Relaxed point defects in Zr8C3N2 (C2/m)

Each is one defect in a periodic cell, named by the atoms that it adds and removes. Nearby atoms may have rearranged, and its site needn't be the most stable one. Unless it was free, the lattice is the bulk crystal's, which may come from another functional.

One interstitial P atom (C15N10PZr40), relaxed in r2SCAN with the lattice free:
66
Lattice="-7.6714 -3.3173 5.4442 9.4811 -0.002 5.4337 -5.7187 9.9519 0.0015" pbc="T T T"
Zr -1.876 -0.022 1.411
Zr -4.799 4.922 1.436
Zr -1.892 6.649 1.418
Zr -4.799 8.33 1.447
Zr 0.909 1.546 1.484
Zr -1.961 3.317 1.542
N -3.802 -0.005 2.677
C -6.693 4.986 2.716
N -3.835 6.631 2.714
C -6.698 8.281 2.72
C -0.979 8.299 2.72
N 1.896 -0.035 2.753
C -0.98 1.645 2.751
N -3.871 3.32 2.757
N 1.878 3.317 2.779
C -0.979 4.985 2.752
Zr -5.711 -0.001 3.892
Zr 5.71 0.006 3.939
Zr -5.721 6.635 3.943
Zr -2.873 -1.607 3.998
Zr -0.075 -0.025 4.045
Zr -2.878 1.587 4.005
Zr 2.864 1.714 4.004
Zr -5.797 3.337 4.023
Zr -0.006 3.316 3.983
Zr -8.592 4.937 3.989
Zr 2.868 4.924 4.001
Zr -2.874 5.04 4.007
Zr -0.073 6.655 4.047
Zr -2.862 8.235 4.004
P -7.672 -0.001 5.439
C -1.96 -0.009 5.438
C 3.768 3.322 5.43
C -7.683 3.374 5.436
C -1.955 6.633 5.435
C 3.773 9.891 5.433
Zr 1.883 3.338 6.822
Zr -3.837 6.61 6.823
Zr -1.06 -1.61 6.866
Zr -3.839 -0.005 6.851
Zr 1.814 -0.003 6.885
Zr -1.056 1.599 6.864
Zr 4.686 1.726 6.862
Zr -6.766 1.768 6.926
Zr -3.901 3.307 6.929
Zr -6.772 4.925 6.882
Zr -1.048 5.03 6.866
Zr -9.625 6.638 6.939
Zr 1.811 6.631 6.926
Zr -1.036 8.226 6.862
C 2.788 -1.671 8.116
N -0.07 -0.004 8.089
C 2.788 1.668 8.117
N -0.088 3.348 8.115
C -2.931 4.966 8.149
N -5.804 6.6 8.117
C -2.932 -1.656 8.158
C -2.931 1.652 8.154
N -5.778 3.348 8.196
N -0.075 6.634 8.156
Zr 0.903 -1.772 9.386
Zr 0.899 1.767 9.383
Zr -1.957 3.31 9.374
Zr -4.81 5.023 9.431
Zr -2.024 0.001 9.461
Zr -2.018 6.616 9.451
